Relaxed surfaces of Ba2MgWO6 (Fm-3m)

Miller indices refer to the conventional cell with roughly a = 8.1 Å. A slab's termination, or an adsorbate's site, needn't be the most stable one. Unless it was free, the lattice is the bulk crystal's, which may come from another functional.

A (110) slab (8 Ba, 4 Mg, 24 O and 4 W atoms), relaxed in r2SCAN:
40
Lattice="5.7366 0 0 0 8.1127 0 0 0 27.1359" pbc="T T F"
O 1.407 0 8.009
O 4.33 0 8.009
W 0 0 9.113
Ba 2.868 1.852 9.296
O 0 2.008 9.263
O 0 6.104 9.263
Ba 2.868 6.261 9.296
Mg 0 4.056 9.577
O 1.373 0 10.682
O 4.364 0 10.682
O 1.558 4.056 10.69
O 4.178 4.056 10.69
Mg 2.868 0 12.138
Ba 0 1.945 12.099
O 2.868 2.132 12.132
W 2.868 4.056 12.135
O 2.868 5.981 12.132
Ba 0 6.168 12.099
O 1.485 4.056 13.439
O 4.252 4.056 13.439
O 1.383 0 13.697
O 4.353 0 13.697
W 0 0 15.001
O 0 1.925 15.004
Ba 2.868 2.111 15.037
Mg 0 4.056 14.998
Ba 2.868 6.001 15.037
O 0 6.188 15.004
O 1.31 0 16.446
O 4.426 0 16.446
O 1.496 4.056 16.454
O 4.241 4.056 16.454
Mg 2.868 0 17.559
Ba 0 2.205 17.84
Ba 0 5.908 17.84
O 2.868 2.048 17.872
O 2.868 6.065 17.872
W 2.868 4.056 18.023
O 1.461 4.056 19.127
O 4.275 4.056 19.127

A (310) slab (16 Ba, 8 Mg, 48 O and 8 W atoms), relaxed in r2SCAN:
80
Lattice="8.1127 0 0 0 12.8274 0 0 0 26.0005" pbc="T T F"
O 0 6.121 7.863
O 4.056 12.418 8.074
O 1.941 7.738 8.589
O 6.172 7.738 8.589
Ba 2.183 1.378 8.654
Ba 5.929 1.378 8.654
Mg 4.056 7.987 8.722
W 0 7.695 8.755
O 4.056 3.193 9.055
O 0 9.565 9.12
O 0 3.089 9.198
O 4.056 9.802 9.279
Ba 2.036 5.055 9.666
Ba 6.077 5.055 9.666
W 4.056 11.604 9.711
O 2.116 11.672 9.841
O 5.997 11.672 9.841
Mg 0 11.463 9.941
O 0 0.704 10.333
O 4.056 6.947 10.406
O 4.056 0.62 10.507
O 0 7.095 10.461
W 0 2.543 11.03
O 1.928 2.557 11.062
Mg 4.056 2.608 11.069
O 6.185 2.557 11.062
Ba 2.057 9.086 11.104
Ba 6.056 9.086 11.104
O 0 4.386 11.586
O 4.056 4.578 11.718
O 4.056 10.993 11.676
O 0 10.852 11.869
O 2.131 6.405 12.275
W 4.056 6.397 12.282
O 5.982 6.405 12.275
Ba 2.074 0.007 12.366
Ba 6.039 0.007 12.366
Mg 0 6.37 12.404
O 0 1.889 12.842
O 4.056 8.237 12.877
O 0 8.438 13.123
O 4.056 1.959 13.158
Ba 1.983 3.842 13.635
Ba 6.13 3.842 13.635
Mg 4.056 10.305 13.596
W 0 10.279 13.719
O 1.926 10.271 13.725
O 6.187 10.271 13.725
O 4.056 5.824 14.131
O 0 5.683 14.325
O 0 12.098 14.282
O 4.056 12.29 14.414
Mg 0 1.24 14.932
O 2.128 1.291 14.938
O 5.984 1.291 14.938
Ba 1.999 7.59 14.896
Ba 6.114 7.59 14.896
W 4.056 1.305 14.97
O 0 3.228 15.493
O 4.056 9.581 15.539
O 0 9.729 15.595
O 4.056 3.144 15.668
Mg 4.056 5.213 16.059
O 1.941 5.003 16.16
O 6.172 5.003 16.16
W 0 5.071 16.29
Ba 2.021 11.621 16.335
Ba 6.092 11.621 16.335
O 0 6.873 16.722
O 4.056 0.759 16.802
O 0 0.656 16.946
O 4.056 7.111 16.881
W 4.056 8.98 17.245
Ba 1.873 2.471 17.346
Ba 6.24 2.471 17.346
Mg 0 8.688 17.279
O 2.116 8.938 17.411
O 5.997 8.938 17.411
O 0 4.258 17.926
O 4.056 10.555 18.138

A (111) slab (12 Ba, 6 Mg, 36 O and 6 W atoms), relaxed in r2SCAN:
60
Lattice="5.7366 0 0 0 9.936 0 0 0 29.8517" pbc="T T F"
Mg 0 3.309 8.421
O 1.516 4.19 9.001
O 4.221 4.19 9.001
O 0 1.578 9.067
Ba 0 6.761 9.097
Ba 2.868 1.506 9.22
O 2.868 6.526 9.157
O 1.353 9.169 9.206
O 4.384 9.169 9.206
W 2.868 5.009 10.16
W 0 9.894 10.207
O 2.868 3.368 11.281
O 1.479 5.723 11.297
O 4.258 5.723 11.297
O 1.367 0.835 11.369
O 4.37 0.835 11.369
O 0 8.342 11.375
Ba 2.868 8.287 11.366
Ba 0 3.287 11.521
Mg 2.868 1.655 12.578
Mg 0 6.624 12.589
Ba 2.868 4.976 13.728
Ba 0 9.927 13.729
O 1.368 2.53 13.816
O 4.368 2.53 13.816
O 0 4.888 13.805
O 1.505 7.484 13.807
O 4.231 7.484 13.807
O 2.868 9.857 13.816
W 0 3.312 14.926
W 2.868 8.28 14.926
O 0 1.736 16.046
O 1.368 4.094 16.035
O 4.368 4.094 16.035
O 2.868 6.703 16.035
O 1.505 9.076 16.045
O 4.231 9.076 16.045
Ba 2.868 1.648 16.123
Ba 0 6.634 16.122
Mg 0 0 17.263
Mg 2.868 4.969 17.274
Ba 0 3.337 18.331
O 1.367 5.789 18.483
O 4.37 5.789 18.483
O 0 8.218 18.476
Ba 2.868 8.273 18.485
O 1.479 0.901 18.554
O 4.258 0.901 18.554
O 2.868 3.256 18.571
W 0 6.666 19.645
W 2.868 1.615 19.692
Ba 2.868 5.118 20.632
O 1.353 7.391 20.645
O 4.384 7.391 20.645
O 2.868 0.098 20.695
O 0 5.046 20.785
Ba 0 9.799 20.755
O 1.516 2.434 20.851
O 4.221 2.434 20.851
Mg 0 3.315 21.43

A (210) slab (12 Ba, 6 Mg, 36 O and 6 W atoms), relaxed in r2SCAN with the first 30 atoms held:
60
Lattice="8.1127 0 0 -4.0564 9.0703 0 0 0 27.4612" pbc="T T F"
Mg 0 3.628 11.441
O 2.125 3.628 11.441
W 4.056 3.628 11.441
O 5.987 3.628 11.441
O 4.056 8.207 11.355
O 0 8.12 11.528
Ba 2.028 0.907 12.348
Ba 6.085 0.907 12.348
O 4.056 5.355 12.305
O 0 5.529 12.392
O 4.056 2.764 13.169
O 0 2.678 13.342
O -1.931 7.256 13.255
W 0 7.256 13.255
O 1.931 7.256 13.255
Mg 4.056 7.256 13.255
O 0 8.984 14.119
O 0 0.087 14.206
Ba -2.028 4.535 14.162
Ba 2.028 4.535 14.162
O 0 6.393 14.983
W 0 1.814 15.069
O 1.931 1.814 15.069
Mg 4.056 1.814 15.069
O 6.182 1.814 15.069
O 4.056 6.306 15.156
O 0 3.541 15.933
O 4.056 3.715 16.02
Ba -2.028 8.163 15.976
Ba 2.028 8.163 15.976
O 0 1.069 8.048
O 4.056 7.369 8.826
Ba 1.834 2.793 8.893
Ba 6.279 2.793 8.893
O 0 4.484 9.528
W 4.056 9.026 9.513
O 2.022 0.017 9.603
O 6.091 0.017 9.603
O 4.056 4.406 9.715
Mg 4.056 0.104 9.905
O 4.056 1.908 10.531
Ba -2.08 6.322 10.475
Ba 2.08 6.322 10.475
O 0 1.725 10.586
Mg 0 5.522 16.74
O 0 1.022 16.841
O -2.094 5.395 16.849
O 2.094 5.395 16.849
W 4.056 5.462 16.986
O 4.056 1.044 17.115
Ba 2.14 2.761 17.705
Ba 5.973 2.761 17.705
O 4.056 7.193 17.681
O 0 7.226 17.888
O 4.056 4.442 18.5
Mg 4.056 8.922 18.466
O 2.129 0.158 18.583
O 5.984 0.158 18.583
W 0 8.852 18.684
O 0 8.855 20.405

A (511) slab (28 Ba, 14 Mg, 84 O and 14 W atoms), relaxed in r2SCAN:
140
Lattice="11.4731 0 0 -2.8683 14.904 0 0 0 26.7291" pbc="T T F"
Mg 5.739 1.683 8.227
O 4.168 2.64 8.305
O 7.305 2.649 8.294
O 1.633 2.717 8.305
O 9.84 2.719 8.305
O 2.881 10.066 8.4
O 8.595 10.077 8.408
Ba -0.009 10.19 8.428
Ba 5.745 10.186 8.413
W 2.844 3.892 8.939
W 8.628 3.897 8.934
O -0.025 12.687 8.984
O 5.76 12.69 8.968
O 1.542 5.232 9.13
O 4.238 5.193 9.073
O 7.234 5.198 9.07
O 9.932 5.236 9.124
Ba 2.868 12.647 9.19
Ba 8.605 12.669 9.196
Mg 5.737 6.52 9.513
Mg -0.001 6.542 9.562
Ba 2.761 0.432 9.726
Ba 8.71 0.438 9.716
O 5.747 0.456 9.722
O -1.452 8.124 9.8
O 1.452 8.123 9.801
O 4.29 8.117 9.796
O 7.184 8.118 9.794
O -0.013 0.4 9.989
W 2.873 9.331 10.113
W 8.601 9.335 10.12
Ba -0.003 3.206 10.493
O -1.515 10.697 10.624
O 1.517 10.704 10.614
O 4.24 10.705 10.624
O 7.233 10.698 10.631
O 2.866 3.349 10.67
Ba 5.737 3.397 10.725
O 8.604 3.357 10.666
Mg -0.005 12.168 10.992
Mg 5.741 12.174 10.961
Ba 2.854 6.153 11.423
Ba 8.619 6.154 11.42
O 1.525 13.617 11.382
O 4.227 13.605 11.392
O 0 6.06 11.51
O 5.737 6.055 11.508
O -1.508 13.566 11.488
O 7.225 13.555 11.496
W 5.744 0.008 11.791
W 8.597 14.886 11.839
O 4.383 1.327 12.062
O 7.103 1.33 12.056
O 2.886 8.834 12.057
O 8.588 8.826 12.059
Ba 5.738 8.859 12.136
O 1.366 1.299 12.175
O 10.092 1.303 12.171
Ba 0 8.864 12.169
Mg 2.843 2.739 12.66
Mg 8.628 2.74 12.657
Ba 2.855 11.548 12.929
Ba 8.616 11.557 12.941
O 1.364 4.209 12.992
O 4.378 4.208 12.989
O 7.095 4.208 12.99
O 10.108 4.209 12.992
O 0.023 11.573 13.028
O 5.72 11.523 13.132
W 0 5.52 13.365
W 5.737 5.52 13.365
O 2.885 14.421 13.597
O 1.365 6.831 13.737
O 4.378 6.832 13.739
O 7.096 6.832 13.74
O 10.109 6.831 13.737
O 8.582 14.371 13.701
Ba -0.011 14.387 13.789
Ba 5.75 14.396 13.8
Mg 2.845 8.3 14.072
Mg 8.63 8.301 14.069
Ba 0 2.176 14.56
Ba 5.736 2.181 14.593
O -1.366 9.741 14.554
O 1.381 9.737 14.558
O 2.885 2.214 14.67
O 8.587 2.206 14.672
O 4.37 9.71 14.673
O 7.091 9.713 14.667
W 5.729 11.033 14.938
W 0.008 11.059 14.89
O 0 4.98 15.219
O 5.736 4.985 15.221
O -1.36 12.378 15.241
O 1.38 12.389 15.233
Ba 2.854 4.886 15.309
Ba 8.619 4.887 15.306
O 4.378 12.339 15.337
O 7.08 12.327 15.347
Mg 8.61 13.776 15.737
Mg 2.864 13.77 15.768
Ba 5.736 7.643 16.004
O 1.515 0.343 16.105
O 4.241 0.342 16.098
O 7.233 0.335 16.105
O 9.956 0.336 16.115
O 2.869 7.683 16.063
O 8.607 7.691 16.059
Ba 0.003 7.834 16.236
W 2.872 1.705 16.609
W 8.6 1.709 16.616
O 0.013 10.64 16.741
O 1.452 2.916 16.929
O 4.289 2.922 16.935
O 7.183 2.923 16.933
O 10.021 2.917 16.928
Ba 2.763 10.602 17.013
O 5.726 10.584 17.007
Ba 8.712 10.608 17.003
Mg 0.001 4.498 17.167
Mg 5.736 4.52 17.216
Ba 0 13.275 17.533
Ba 5.737 13.298 17.539
O 1.542 5.804 17.605
O 9.931 5.808 17.599
O 4.239 5.842 17.659
O 7.235 5.847 17.656
O 8.63 13.257 17.745
W 2.845 7.143 17.795
W 8.629 7.148 17.79
O 2.845 13.254 17.761
Ba 0.009 0.85 18.301
Ba 5.728 0.854 18.316
O 2.878 0.963 18.321
O 8.592 0.974 18.329
O 1.633 8.321 18.424
O 9.84 8.323 18.424
O 4.168 8.391 18.436
O 7.305 8.4 18.424
Mg 5.734 9.357 18.502

A (100) slab (6 Ba, 3 Mg, 18 O and 3 W atoms), relaxed in r2SCAN:
30
Lattice="5.7366 0 0 0 5.7366 0 0 0 27.9691" pbc="T T F"
O 2.868 2.868 7.975
Ba 2.868 0 8.126
W 2.868 2.868 9.804
O 1.517 1.438 9.863
O 4.219 1.438 9.863
O 1.517 4.298 9.863
O 4.219 4.298 9.863
Mg 0 0 10.109
O 2.868 2.868 11.794
Ba 0 2.868 11.871
Ba 2.868 0 11.968
O 0 0 12.062
W 0 0 13.985
O 1.362 1.363 13.985
O 4.375 1.363 13.985
Mg 2.868 2.868 13.985
O 1.362 4.373 13.985
O 4.375 4.373 13.985
O 0 0 15.907
Ba 2.868 0 16.001
Ba 0 2.868 16.098
O 2.868 2.868 16.175
Mg 0 0 17.86
O 1.517 1.438 18.106
O 4.219 1.438 18.106
O 1.517 4.298 18.106
O 4.219 4.298 18.106
W 2.868 2.868 18.165
Ba 2.868 0 19.843
O 2.868 2.868 19.994

A (100) slab (6 Ba, 3 Mg, 18 O and 3 W atoms), relaxed in r2SCAN with the first 10 atoms held:
30
Lattice="5.7366 0 0 0 5.7366 0 0 0 26.038" pbc="T T F"
O 2.868 2.868 11.956
Ba 2.868 0 12.053
Ba 0 2.868 12.053
O 0 0 12.15
W 0 0 14.082
O 1.366 1.366 14.082
O 4.371 1.366 14.082
Mg 2.868 2.868 14.082
O 1.366 4.371 14.082
O 4.371 4.371 14.082
O 0 0 7.879
Ba 2.868 0 8.059
Ba 0 2.868 8.059
O 2.868 2.868 8.085
Mg 0 0 9.915
O 1.506 1.506 10.013
O 4.231 1.506 10.013
W 2.868 2.868 10.018
O 1.506 4.231 10.013
O 4.231 4.231 10.013
O 0 0 16.032
O 2.868 2.868 16.136
Ba 2.868 0 16.178
Ba 0 2.868 16.178
W 2.868 2.868 17.961
Mg 0 0 18.111
O 1.536 1.536 18.138
O 4.201 1.536 18.138
O 1.536 4.201 18.138
O 4.201 4.201 18.138
